Relaxed structures from a DFT study of these cases:
- Mo(CO)6 adsorbed on a full inhibitor layer of butylamine (bound by BuNH2 → C4H11N*; 1.7 per nm²) on amorphous Si3N4 with 4.3 NH2 and 4.3 NH per nm²
- the reaction Mo(CO)6 → MoC6O6(NH2)* (in which the surface's Si-N bond parts, with what it took from the surface in brackets) at a full inhibitor layer of butylamine (bound by BuNH2 → C4H11N*; 1.7 per nm²) on amorphous Si3N4 with 4.3 NH2 and 4.3 NH per nm²
- the reaction Mo(CO)6 → Mo(CO)5* + CO at a full inhibitor layer of butylamine (bound by BuNH2 → C4H11N*; 1.7 per nm²) on amorphous Si3N4 with 4.3 NH2 and 4.3 NH per nm²
- Mo(CO)6 adsorbed on a full inhibitor layer of butylamine (bound by BuNH2 → C4H11N*; 1.7 per nm²), less one molecule per cell, on amorphous Si3N4 with 4.3 NH2 and 4.3 NH per nm²
- the reaction Mo(CO)6 → Mo(CO)5* + CO at a full inhibitor layer of butylamine (bound by BuNH2 → C4H11N*; 1.7 per nm²), less one molecule per cell, on amorphous Si3N4 with 4.3 NH2 and 4.3 NH per nm²
- the reaction Mo(CO)6 → MoC6O6(NH2)* (in which the surface's Si-N bond parts, with what it took from the surface in brackets) at a full inhibitor layer of butylamine (bound by BuNH2 → C4H11N*; 1.7 per nm²), less one molecule per cell, on amorphous Si3N4 with 4.3 NH2 and 4.3 NH per nm²

They can include metastable forms and reference structures, such as a clean host or a free molecule. Learned potentials proposed many of the starting structures, and made any amorphous part.

A slab (C14H50MoN48O6Si31), relaxed in r2SCAN+rVV10 with the first 39 atoms held:
150
Lattice="10.7284 0 0 0.5929 10.8538 0 0 0 27.5" pbc="T T F"
H 2.188 4.547 6
H 5.754 2.33 6.18
H 10.494 4.261 6.169
H 3.997 7.335 6.398
H 6.981 8.052 6.417
H 3.483 2.948 6.589
H 6.258 10.457 6.727
H 5.228 4.859 6.786
Si 1.007 4.577 6.898
H 1.956 8.568 7.009
H 10.335 1.802 7.178
N 3.734 6.919 7.282
Si 5.192 1.868 7.478
N 3.711 2.662 7.536
N 8.811 6.255 7.483
H 2.967 10.382 7.474
N 5.474 0.144 7.553
H 8.732 0.884 7.605
H 11.187 8.916 7.608
N 0.959 6.191 7.706
Si 7.428 7.49 7.714
N 8.138 0.096 7.828
Si 4.791 5.75 7.882
Si 2.231 7.385 7.867
N 10.335 8.554 8.019
N 1.193 3.546 8.275
Si 10.277 6.88 8.401
N 3.258 10.443 8.433
Si 10.619 2.415 8.501
N 6.178 6.616 8.522
Si 6.697 0.455 8.707
N 6.376 2.136 8.839
Si 2.889 3.427 8.774
Si 9.291 9.658 8.783
Si 8.696 4.95 8.914
N 7.897 8.588 8.904
N 9.094 3.269 8.985
N 3.942 4.813 9.137
N 2.371 7.853 9.543
Si 2.187 0.783 9.603
N 0.475 1.082 9.585
Si 3.485 9.252 9.628
Si 7.548 2.99 9.766
N 9.81 5.952 9.781
N 7.276 4.703 9.924
N 3.049 2.232 10.007
N 5.016 8.686 10.038
Si 6.709 8.968 10.098
Si 6.464 6.219 10.222
N 7.04 10.662 10.29
N 9.619 10.398 10.414
Si 3.927 5.066 10.848
N 3.246 10.522 10.814
Si 10.559 0.06 11.002
Si 1.923 7.074 11.14
N 8.083 2.135 11.182
N 5.044 6.253 11.221
N 7.054 7.636 11.163
Si 7.758 0.39 11.254
N 2.305 5.323 11.294
Si 10.014 5.686 11.446
Si 4.715 7.903 11.614
Si 3.608 2.387 11.654
N 4.549 3.762 11.742
H 5.555 3.692 11.785
N 10.553 4.043 11.764
N 11.074 6.978 11.845
N 0.911 9.534 11.893
Si 9.523 2.669 12.143
N 3.05 7.939 12.166
N 10.511 1.249 12.296
Si 4.125 10.587 12.267
N 4.526 1.114 12.365
Si 1.457 4.221 12.384
N 8.608 5.823 12.398
N 2.186 2.641 12.607
H 6.14 9.504 12.59
Si 7.884 7.353 12.672
Si 10.527 8.444 12.691
N 5.162 9.241 12.676
N 7.271 0.237 12.914
N 8.916 8.593 13.03
H 8.437 5.07 13.052
Si 2.137 9.13 13.195
Si 1.238 1.336 13.267
H 8.182 10.133 13.255
Si 5.898 1.113 13.394
N 2.845 10.748 13.43
N 8.904 3.055 13.74
H 6.059 6.39 13.844
H 5.321 3.278 13.956
N 1.531 4.907 13.971
H 1.125 5.831 14.049
N 6.727 7.143 13.985
N 6.083 2.629 14.111
H 6.982 3.106 14.058
N 0.805 8.593 14.115
H 8.625 2.188 14.195
H 9.67 3.419 14.299
H 4.33 8.666 14.396
H 5.873 9.924 14.516
H 1.181 4.295 14.699
H 3.498 6.502 14.736
N 5.288 0.044 14.847
N 3.409 8.568 14.835
N 0.729 1.828 14.863
H 7.21 6.964 14.857
H 0.827 7.949 14.886
H 4.295 0.28 14.952
H 10.74 1.217 15.239
O 9.76 6.282 15.356
H 8.044 0.193 15.544
H 1.495 1.842 15.526
C 3.334 7.263 15.5
H 3.286 9.322 15.505
H 7.959 9.443 15.517
H 4.03 4.509 15.575
H 2.313 7.109 15.869
H 5.704 4.806 16.057
C 7.972 10.376 16.096
C 5.984 0.116 16.165
H 5.321 7.32 16.303
C 4.693 4.627 16.436
C 9.898 5.765 16.363
H 6.008 1.165 16.462
C 4.304 7.133 16.667
H 10.02 8.672 16.848
H 5.969 10.412 16.885
O 8.147 2.569 17.022
H 4.711 3.674 16.968
H 10.627 10.308 16.953
C 4.24 5.765 17.342
H 4.077 7.915 17.403
C 9.962 9.59 17.438
C 8.795 3.397 17.467
C 8.533 10.111 17.487
O 1.849 3.108 17.59
H 3.213 5.582 17.678
C 0.921 3.749 17.771
H 7.891 9.385 18
H 7.899 0.175 18.084
Mo 9.995 4.886 18.215
H 4.856 5.787 18.246
H 10.351 9.389 18.438
C 8.364 6.028 18.711
C 0.532 6.367 18.868
O 7.464 6.677 18.981
O 1.257 7.18 19.212
C 9.944 4.035 20.082
O 9.894 3.564 21.121

A slab (C14H50MoN48O6Si31), relaxed in r2SCAN+rVV10 with the first 39 atoms held:
150
Lattice="10.7284 0 0 0.5929 10.8538 0 0 0 27.5" pbc="T T F"
H 2.188 4.547 6
H 5.754 2.33 6.18
H 10.494 4.261 6.169
H 3.997 7.335 6.398
H 6.981 8.052 6.417
H 3.483 2.948 6.589
H 6.258 10.457 6.727
H 5.228 4.859 6.786
Si 1.007 4.577 6.898
H 1.956 8.568 7.009
H 10.335 1.802 7.178
N 3.734 6.919 7.282
Si 5.192 1.868 7.478
N 3.711 2.662 7.536
N 8.811 6.255 7.483
H 2.967 10.382 7.474
N 5.474 0.144 7.553
H 8.732 0.884 7.605
H 11.187 8.916 7.608
N 0.959 6.191 7.706
Si 7.428 7.49 7.714
N 8.138 0.096 7.828
Si 4.791 5.75 7.882
Si 2.231 7.385 7.867
N 10.335 8.554 8.019
N 1.193 3.546 8.275
Si 10.277 6.88 8.401
N 3.258 10.443 8.433
Si 10.619 2.415 8.501
N 6.178 6.616 8.522
Si 6.697 0.455 8.707
N 6.376 2.136 8.839
Si 2.889 3.427 8.774
Si 9.291 9.658 8.783
Si 8.696 4.95 8.914
N 7.897 8.588 8.904
N 9.094 3.269 8.985
N 3.942 4.813 9.137
N 2.371 7.853 9.543
Si 2.18 0.78 9.61
N 0.466 1.07 9.582
Si 3.493 9.254 9.628
Si 7.549 2.981 9.783
N 9.806 5.96 9.779
N 7.29 4.706 9.937
N 3.032 2.236 10.012
N 5.02 8.668 10.043
Si 6.713 8.973 10.098
Si 6.467 6.208 10.215
N 7.034 10.658 10.28
N 9.606 10.366 10.446
Si 3.958 5.051 10.843
N 3.252 10.516 10.818
Si 10.551 0.05 11.011
Si 1.947 7.053 11.127
N 8.134 2.113 11.165
N 7.092 7.623 11.15
Si 7.724 0.372 11.311
N 2.335 5.312 11.315
N 5.063 6.248 11.25
Si 10.023 5.657 11.424
Si 3.624 2.382 11.647
N 4.623 3.71 11.615
Si 4.713 7.907 11.62
N 10.562 4.023 11.705
N 11.088 6.943 11.836
N 0.925 9.516 11.901
Si 9.554 2.631 12.124
H 5.405 3.808 12.242
N 3.053 7.923 12.166
N 10.568 1.236 12.305
Si 4.135 10.586 12.277
N 4.509 1.116 12.38
Si 1.436 4.195 12.362
N 8.656 5.81 12.438
N 2.213 2.662 12.628
Si 7.85 7.286 12.655
Si 10.615 8.392 12.676
N 5.166 9.235 12.682
H 6.145 9.527 12.661
N 7.225 0.188 12.913
H 8.444 5.021 13.037
N 8.974 8.48 13.061
Si 2.17 9.117 13.203
H 8.6 9.43 13.236
Si 1.287 1.335 13.318
Si 5.934 1.115 13.356
N 2.853 10.719 13.443
N 8.98 3.076 13.715
H 6.045 6.431 13.909
N 6.157 2.653 14.048
H 7.042 3.145 13.954
N 1.215 4.801 13.995
H 0.933 5.775 14.02
N 6.731 7.173 13.984
N 0.837 8.551 14.121
H 9.696 3.607 14.204
H 8.76 2.253 14.267
H 5.373 3.248 14.265
H 4.375 8.673 14.383
H 3.715 6.468 14.523
H 2.042 4.698 14.57
H 5.867 10.043 14.671
N 3.46 8.495 14.816
N 5.234 0.186 14.905
H 7.222 7.063 14.861
H 0.848 7.928 14.91
H 4.235 0.41 14.966
N 0.997 1.772 14.962
H 0.741 2.737 15.123
C 3.41 7.127 15.34
H 8.38 10.763 15.28
H 0.423 1.152 15.518
H 3.784 4.325 15.538
H 2.372 6.879 15.567
H 3.301 9.175 15.554
O 7.674 4.824 15.716
C 5.924 0.43 16.204
C 7.869 10.595 16.234
H 6.039 1.511 16.296
H 5.345 4.268 16.348
H 7.724 9.509 16.313
H 5.312 6.958 16.351
C 4.27 4.341 16.518
H 10.539 10.207 16.541
C 4.245 6.908 16.599
C 8.197 4.938 16.723
H 5.284 0.074 17.017
H 3.95 3.437 17.042
H 8.387 1.292 17.204
C 3.919 5.594 17.311
O 0.566 7.049 17.27
H 4.048 7.737 17.291
C 8.148 0.235 17.38
C 10.021 10.275 17.502
H 2.85 5.586 17.552
C 10.493 6.381 17.735
H 9.789 9.252 17.808
O 0.212 2.651 18.117
H 10.706 10.697 18.239
H 7.591 0.2 18.324
C 10.263 3.554 18.278
H 4.445 5.568 18.271
Mo 9.047 5.192 18.567
C 7.854 6.844 18.809
O 7.188 7.767 18.914
C 7.578 3.973 19.335
O 6.753 3.295 19.737
C 9.841 5.483 20.442
O 10.28 5.649 21.482

A slab (C14H50MoN48O6Si31), relaxed in r2SCAN+rVV10 with the first 39 atoms held:
150
Lattice="10.7284 0 0 0.5929 10.8538 0 0 0 27.5" pbc="T T F"
H 2.188 4.547 6
H 5.754 2.33 6.18
H 10.494 4.261 6.169
H 3.997 7.335 6.398
H 6.981 8.052 6.417
H 3.483 2.948 6.589
H 6.258 10.457 6.727
H 5.228 4.859 6.786
Si 1.007 4.577 6.898
H 1.956 8.568 7.009
H 10.335 1.802 7.178
N 3.734 6.919 7.282
Si 5.192 1.868 7.478
N 3.711 2.662 7.536
N 8.811 6.255 7.483
H 2.967 10.382 7.474
N 5.474 0.144 7.553
H 8.732 0.884 7.605
H 11.187 8.916 7.608
N 0.959 6.191 7.706
Si 7.428 7.49 7.714
N 8.138 0.096 7.828
Si 4.791 5.75 7.882
Si 2.231 7.385 7.867
N 10.335 8.554 8.019
N 1.193 3.546 8.275
Si 10.277 6.88 8.401
N 3.258 10.443 8.433
Si 10.619 2.415 8.501
N 6.178 6.616 8.522
Si 6.697 0.455 8.707
N 6.376 2.136 8.839
Si 2.889 3.427 8.774
Si 9.291 9.658 8.783
Si 8.696 4.95 8.914
N 7.897 8.588 8.904
N 9.094 3.269 8.985
N 3.942 4.813 9.137
N 2.371 7.853 9.543
Si 2.183 0.782 9.601
N 0.473 1.081 9.586
Si 3.485 9.251 9.628
Si 7.55 2.988 9.766
N 9.81 5.952 9.78
N 7.274 4.701 9.923
N 3.045 2.23 10.003
N 5.016 8.689 10.04
Si 6.709 8.969 10.1
Si 6.465 6.218 10.222
N 7.045 10.662 10.292
N 9.622 10.394 10.42
Si 3.927 5.07 10.846
N 3.237 10.521 10.814
Si 10.563 0.057 11.007
Si 1.924 7.076 11.141
N 8.087 2.132 11.181
N 5.045 6.255 11.22
N 7.056 7.638 11.163
Si 7.761 0.387 11.258
N 2.308 5.326 11.301
Si 10.014 5.684 11.443
Si 3.604 2.39 11.646
Si 4.721 7.906 11.618
H 5.557 3.679 11.728
N 4.55 3.764 11.737
N 10.554 4.042 11.762
N 11.073 6.976 11.844
N 0.911 9.534 11.907
Si 9.529 2.668 12.141
N 3.053 7.939 12.167
N 4.522 1.116 12.349
N 10.518 1.249 12.3
Si 4.126 10.585 12.261
Si 1.456 4.225 12.387
N 8.601 5.815 12.385
N 2.19 2.647 12.609
H 6.14 9.501 12.631
Si 7.884 7.346 12.671
Si 10.529 8.437 12.698
N 5.159 9.244 12.681
N 7.265 0.243 12.923
N 8.918 8.582 13.046
H 8.452 5.073 13.058
Si 2.145 9.124 13.202
Si 1.245 1.341 13.272
H 8.167 10.143 13.27
Si 5.887 1.128 13.382
N 2.852 10.748 13.436
N 8.904 3.045 13.738
H 6.066 6.365 13.836
H 5.337 3.318 13.858
H 6.994 3.117 14.01
N 1.513 4.913 13.975
H 1.097 5.833 14.046
N 6.719 7.131 13.975
N 6.082 2.661 14.06
N 0.814 8.574 14.119
H 8.63 2.169 14.177
H 9.666 3.405 14.306
H 4.344 8.673 14.393
H 1.152 4.3 14.697
H 3.5 6.497 14.706
H 6.075 9.962 14.704
H 4.229 0.138 14.799
N 3.421 8.563 14.833
N 5.256 0.095 14.867
N 0.75 1.854 14.865
H 7.191 6.98 14.859
H 0.833 7.926 14.888
H 10.78 1.247 15.281
O 9.629 6.067 15.359
H 8.092 9.255 15.369
H 1.523 1.921 15.517
C 3.342 7.25 15.48
H 3.291 9.306 15.514
H 3.865 4.475 15.595
H 7.751 0.841 15.76
H 2.321 7.098 15.849
H 5.565 4.667 16.045
H 10.299 9.955 16.146
C 5.688 0.504 16.238
H 5.463 1.566 16.332
H 5.334 7.237 16.277
C 4.551 4.564 16.443
C 8.174 9.638 16.394
C 7.163 0.248 16.47
C 9.74 5.78 16.456
C 4.31 7.096 16.645
H 9.903 8.409 16.848
C 9.618 9.461 16.842
H 4.516 3.625 16.999
H 7.504 9.044 17.028
H 5.68 10.791 16.957
C 4.192 5.741 17.341
H 4.119 7.895 17.372
H 7.396 0.638 17.465
H 3.166 5.619 17.71
O 1.458 3.127 17.797
H 9.776 9.861 17.849
O 7.549 3.18 18.026
C 0.639 3.894 18.008
C 8.416 3.906 18.176
H 4.836 5.74 18.226
Mo 9.914 5.285 18.443
C 0.612 6.744 18.671
O 1.384 7.577 18.793
C 8.486 6.678 18.913
O 7.684 7.448 19.176
C 10.065 4.779 20.422
O 10.147 4.494 21.525

A slab (C8H50N48Si31), relaxed in r2SCAN+rVV10 with the first 39 atoms held:
137
Lattice="10.7284 0 0 0.5929 10.8538 0 0 0 27.5" pbc="T T F"
H 2.188 4.547 6
H 5.754 2.33 6.18
H 10.494 4.261 6.169
H 3.997 7.335 6.398
H 6.981 8.052 6.417
H 3.483 2.948 6.589
H 6.258 10.457 6.727
H 5.228 4.859 6.786
Si 1.007 4.577 6.898
H 1.956 8.568 7.009
H 10.335 1.802 7.178
N 3.734 6.919 7.282
Si 5.192 1.868 7.478
N 3.711 2.662 7.536
N 8.811 6.255 7.483
H 2.967 10.382 7.474
N 5.474 0.144 7.553
H 8.732 0.884 7.605
H 11.187 8.916 7.608
N 0.959 6.191 7.706
Si 7.428 7.49 7.714
N 8.138 0.096 7.828
Si 4.791 5.75 7.882
Si 2.231 7.385 7.867
N 10.335 8.554 8.019
N 1.193 3.546 8.275
Si 10.277 6.88 8.401
N 3.258 10.443 8.433
Si 10.619 2.415 8.501
N 6.178 6.616 8.522
Si 6.697 0.455 8.707
N 6.376 2.136 8.839
Si 2.889 3.427 8.774
Si 9.291 9.658 8.783
Si 8.696 4.95 8.914
N 7.897 8.588 8.904
N 9.094 3.269 8.985
N 3.942 4.813 9.137
N 2.371 7.853 9.543
Si 2.186 0.783 9.604
N 0.474 1.082 9.586
Si 3.485 9.252 9.628
Si 7.55 2.988 9.765
N 9.807 5.954 9.781
N 7.278 4.703 9.931
N 3.048 2.232 10.007
N 5.017 8.688 10.039
Si 6.711 8.967 10.1
Si 6.463 6.219 10.222
N 7.043 10.661 10.289
N 9.624 10.392 10.415
Si 3.927 5.065 10.848
N 3.241 10.521 10.816
Si 10.564 0.058 11.005
Si 1.924 7.075 11.14
Si 7.764 0.388 11.25
N 8.088 2.13 11.175
N 5.043 6.253 11.221
N 7.055 7.636 11.167
N 2.307 5.324 11.302
Si 10.016 5.686 11.444
Si 4.714 7.903 11.614
Si 3.606 2.388 11.655
N 4.553 3.761 11.743
N 10.553 4.039 11.745
H 5.56 3.681 11.751
N 11.072 6.981 11.838
N 0.913 9.534 11.901
Si 9.529 2.668 12.135
N 3.051 7.938 12.168
N 10.517 1.25 12.298
Si 4.123 10.585 12.269
N 4.525 1.111 12.363
Si 1.449 4.223 12.386
N 8.628 5.83 12.421
N 2.19 2.647 12.613
H 6.14 9.504 12.588
Si 7.884 7.352 12.68
Si 10.528 8.443 12.691
N 5.163 9.239 12.679
N 7.276 0.231 12.907
H 8.397 5.045 13.017
N 8.917 8.591 13.041
Si 2.139 9.125 13.205
H 8.188 10.124 13.248
Si 1.242 1.34 13.272
Si 5.903 1.108 13.383
N 2.845 10.748 13.435
N 8.897 3.063 13.721
H 6.029 6.413 13.811
H 5.332 3.276 13.93
H 6.993 3.097 14.028
N 1.474 4.91 13.975
N 6.721 7.136 13.988
N 6.091 2.626 14.098
H 1.04 5.822 14.052
N 0.802 8.581 14.118
H 8.647 2.2 14.197
H 9.628 3.489 14.283
H 4.328 8.671 14.395
H 5.944 9.911 14.54
H 1.131 4.288 14.697
H 3.457 6.502 14.677
H 7.208 6.878 14.84
N 3.402 8.566 14.824
N 5.321 0.038 14.85
N 0.735 1.844 14.862
H 0.812 7.933 14.887
H 4.32 0.24 14.954
H 10.731 1.258 15.246
H 8.058 0.351 15.482
H 1.49 1.877 15.537
H 3.847 4.488 15.498
C 3.308 7.247 15.459
H 3.272 9.308 15.506
H 8.082 9.561 15.557
H 2.288 7.103 15.826
H 5.539 4.67 15.98
C 8.046 10.521 16.087
C 6.023 0.172 16.161
H 5.299 7.211 16.255
H 5.985 1.227 16.437
C 4.52 4.549 16.357
C 4.275 7.068 16.62
H 4.483 3.589 16.877
H 10.164 8.941 16.855
H 6.052 10.444 16.896
H 10.736 10.594 16.875
C 4.146 5.699 17.285
H 4.086 7.855 17.363
C 10.101 9.882 17.405
C 8.661 10.371 17.473
H 3.116 5.569 17.64
H 8.02 0.474 18.006
H 8.06 9.664 18.056
H 4.782 5.674 18.175
H 10.521 9.732 18.402

A slab (C8H50N48Si31), relaxed in r2SCAN+rVV10 with the first 39 atoms held:
137
Lattice="10.7284 0 0 0.5929 10.8538 0 0 0 27.5" pbc="T T F"
H 2.188 4.547 6
H 5.754 2.33 6.18
H 10.494 4.261 6.169
H 3.997 7.335 6.398
H 6.981 8.052 6.417
H 3.483 2.948 6.589
H 6.258 10.457 6.727
H 5.228 4.859 6.786
Si 1.007 4.577 6.898
H 1.956 8.568 7.009
H 10.335 1.802 7.178
N 3.734 6.919 7.282
Si 5.192 1.868 7.478
N 3.711 2.662 7.536
N 8.811 6.255 7.483
H 2.967 10.382 7.474
N 5.474 0.144 7.553
H 8.732 0.884 7.605
H 11.187 8.916 7.608
N 0.959 6.191 7.706
Si 7.428 7.49 7.714
N 8.138 0.096 7.828
Si 4.791 5.75 7.882
Si 2.231 7.385 7.867
N 10.335 8.554 8.019
N 1.193 3.546 8.275
Si 10.277 6.88 8.401
N 3.258 10.443 8.433
Si 10.619 2.415 8.501
N 6.178 6.616 8.522
Si 6.697 0.455 8.707
N 6.376 2.136 8.839
Si 2.889 3.427 8.774
Si 9.291 9.658 8.783
Si 8.696 4.95 8.914
N 7.897 8.588 8.904
N 9.094 3.269 8.985
N 3.942 4.813 9.137
N 2.371 7.853 9.543
Si 2.182 0.781 9.602
N 0.471 1.081 9.585
Si 3.485 9.252 9.629
Si 7.555 2.983 9.77
N 9.805 5.959 9.775
N 7.278 4.701 9.932
N 3.043 2.231 10.003
N 5.018 8.689 10.038
Si 6.711 8.97 10.1
Si 6.464 6.219 10.222
N 7.043 10.662 10.291
N 9.621 10.395 10.424
Si 3.925 5.068 10.847
N 3.241 10.521 10.814
Si 10.565 0.059 11.016
Si 1.925 7.075 11.14
N 8.093 2.126 11.187
N 5.043 6.255 11.219
N 7.052 7.637 11.167
Si 7.757 0.382 11.267
N 2.309 5.32 11.314
Si 10.012 5.684 11.433
Si 3.594 2.395 11.647
Si 4.727 7.91 11.615
H 5.555 3.648 11.651
N 4.554 3.764 11.74
N 10.542 4.037 11.713
N 11.074 6.97 11.84
N 0.911 9.524 11.899
Si 9.541 2.655 12.148
N 3.057 7.939 12.157
N 4.514 1.124 12.347
N 10.54 1.248 12.311
Si 4.125 10.586 12.265
Si 1.416 4.208 12.367
N 8.627 5.825 12.406
N 2.186 2.662 12.61
H 6.143 9.507 12.645
Si 7.887 7.347 12.674
Si 10.53 8.434 12.695
N 5.162 9.246 12.684
N 7.243 0.238 12.928
H 8.373 5.039 12.986
N 8.921 8.58 13.046
Si 2.145 9.118 13.194
Si 1.271 1.34 13.317
H 8.153 10.151 13.292
Si 5.879 1.148 13.384
N 2.85 10.73 13.434
N 8.963 3.093 13.743
H 5.418 3.372 13.757
H 6.061 6.347 13.774
N 6.118 2.69 14.027
H 7.058 3.091 13.971
N 1.233 4.791 14.002
N 6.718 7.099 13.962
H 0.95 5.764 14.053
N 0.818 8.564 14.113
H 9.637 3.699 14.204
H 8.839 2.272 14.326
H 3.626 6.504 14.387
H 4.341 8.713 14.403
H 2.067 4.667 14.562
H 5.962 10.037 14.733
H 4.17 0.279 14.817
H 7.188 6.881 14.834
N 3.421 8.509 14.81
N 5.195 0.181 14.882
H 0.827 7.934 14.896
N 0.975 1.769 14.959
H 0.701 2.729 15.124
C 3.415 7.116 15.269
H 0.405 1.134 15.501
H 7.723 9.142 15.469
H 4.91 4.873 15.62
H 2.406 6.855 15.599
H 3.238 9.155 15.573
H 7.736 0.697 15.699
H 10.067 9.626 15.963
H 5.371 7.279 16.116
C 5.662 0.589 16.242
H 5.515 1.665 16.306
C 4.413 6.818 16.379
C 7.114 0.214 16.461
C 7.964 9.564 16.451
C 4.615 5.32 16.577
C 9.419 9.233 16.749
H 9.576 8.153 16.778
H 3.663 4.848 16.851
H 5.022 0.091 16.976
H 7.303 9.084 17.184
H 4.081 7.28 17.317
H 7.419 0.634 17.425
H 6.632 5.447 17.352
C 5.672 5.001 17.624
H 5.826 3.925 17.724
H 9.73 9.647 17.712
H 5.391 5.393 18.604

A slab (C14H50MoN48O6Si31), relaxed in r2SCAN+rVV10 with the first 39 atoms held:
150
Lattice="10.7284 0 0 0.5929 10.8538 0 0 0 27.5" pbc="T T F"
H 2.188 4.547 6
H 5.754 2.33 6.18
H 10.494 4.261 6.169
H 3.997 7.335 6.398
H 6.981 8.052 6.417
H 3.483 2.948 6.589
H 6.258 10.457 6.727
H 5.228 4.859 6.786
Si 1.007 4.577 6.898
H 1.956 8.568 7.009
H 10.335 1.802 7.178
N 3.734 6.919 7.282
Si 5.192 1.868 7.478
N 3.711 2.662 7.536
N 8.811 6.255 7.483
H 2.967 10.382 7.474
N 5.474 0.144 7.553
H 8.732 0.884 7.605
H 11.187 8.916 7.608
N 0.959 6.191 7.706
Si 7.428 7.49 7.714
N 8.138 0.096 7.828
Si 4.791 5.75 7.882
Si 2.231 7.385 7.867
N 10.335 8.554 8.019
N 1.193 3.546 8.275
Si 10.277 6.88 8.401
N 3.258 10.443 8.433
Si 10.619 2.415 8.501
N 6.178 6.616 8.522
Si 6.697 0.455 8.707
N 6.376 2.136 8.839
Si 2.889 3.427 8.774
Si 9.291 9.658 8.783
Si 8.696 4.95 8.914
N 7.897 8.588 8.904
N 9.094 3.269 8.985
N 3.942 4.813 9.137
N 2.371 7.853 9.543
Si 2.187 0.782 9.604
N 0.474 1.07 9.572
Si 3.489 9.252 9.632
Si 7.549 2.989 9.768
N 9.803 5.963 9.773
N 7.28 4.703 9.931
N 3.026 2.243 10.025
N 5.02 8.688 10.042
Si 6.712 8.97 10.103
Si 6.463 6.219 10.223
N 7.046 10.664 10.29
N 9.624 10.384 10.417
Si 3.923 5.069 10.846
N 3.253 10.526 10.819
Si 10.57 0.042 10.992
Si 1.93 7.075 11.14
N 8.094 2.128 11.182
N 5.046 6.25 11.22
N 7.048 7.639 11.173
Si 7.765 0.38 11.258
N 2.304 5.318 11.302
Si 10.015 5.697 11.427
Si 4.742 7.906 11.625
Si 3.584 2.398 11.675
N 4.525 3.77 11.75
N 10.546 4.044 11.696
H 5.528 3.687 11.823
N 11.076 6.983 11.834
N 0.923 9.533 11.912
Si 9.545 2.665 12.112
N 3.066 7.934 12.161
N 10.528 1.252 12.262
Si 4.14 10.59 12.273
N 4.517 1.133 12.374
Si 1.41 4.218 12.369
N 8.63 5.833 12.4
N 2.162 2.652 12.661
Si 7.887 7.351 12.685
Si 10.536 8.442 12.701
N 5.17 9.253 12.688
H 6.153 9.507 12.672
N 7.266 0.237 12.916
H 8.416 5.059 13.012
N 8.924 8.587 13.046
Si 2.168 9.097 13.217
Si 1.24 1.294 13.261
H 8.171 10.144 13.279
Si 5.916 1.164 13.371
N 2.855 10.739 13.437
N 9.024 3.133 13.715
H 7.114 3.174 13.722
H 6.081 6.322 13.806
N 6.23 2.72 13.929
H 5.463 3.375 13.943
N 1.192 4.848 13.972
H 0.809 5.788 13.982
N 6.713 7.102 13.959
N 0.821 8.57 14.124
H 9.665 3.762 14.191
H 8.649 2.436 14.345
H 4.354 8.717 14.386
H 2.036 4.854 14.528
H 3.793 6.505 14.723
H 10.447 1.979 14.839
N 3.431 8.554 14.808
H 6.012 10.11 14.8
N 5.292 0.265 14.928
H 4.273 0.397 14.948
N 0.582 1.449 14.924
H 7.141 6.982 14.869
H 0.826 7.937 14.907
H 0.277 0.494 15.127
O 3.887 3.567 15.341
C 3.454 7.233 15.465
H 7.762 9.089 15.459
H 3.282 9.27 15.514
H 7.945 0.567 15.611
H 2.434 6.957 15.75
C 3.042 3.013 15.891
H 10.131 9.419 16.091
C 5.888 0.681 16.246
H 5.849 1.769 16.271
C 7.305 0.173 16.41
H 5.347 7.586 16.405
C 8.005 9.505 16.443
O 7.614 4.923 16.464
C 7.858 3.836 16.628
H 4.947 5.184 16.745
C 4.347 7.244 16.699
H 9.478 7.953 16.807
C 9.406 9.042 16.816
Mo 1.504 2.216 16.922
C 0.609 4.067 16.858
H 5.252 0.276 17.033
O 10.909 5.124 16.98
H 7.273 9.11 17.16
C 2.444 0.474 17.302
H 7.682 0.59 17.347
C 4.458 5.901 17.407
H 3.958 7.985 17.402
H 3.454 5.505 17.602
O 3.592 10.375 17.647
H 9.683 9.394 17.812
C 10.619 1.554 18.012
H 6.236 6.392 18.545
C 2.331 2.849 18.597
O 9.762 1.236 18.702
C 5.228 6.003 18.715
H 5.319 5.031 19.202
H 4.727 6.677 19.413
O 2.848 3.222 19.558
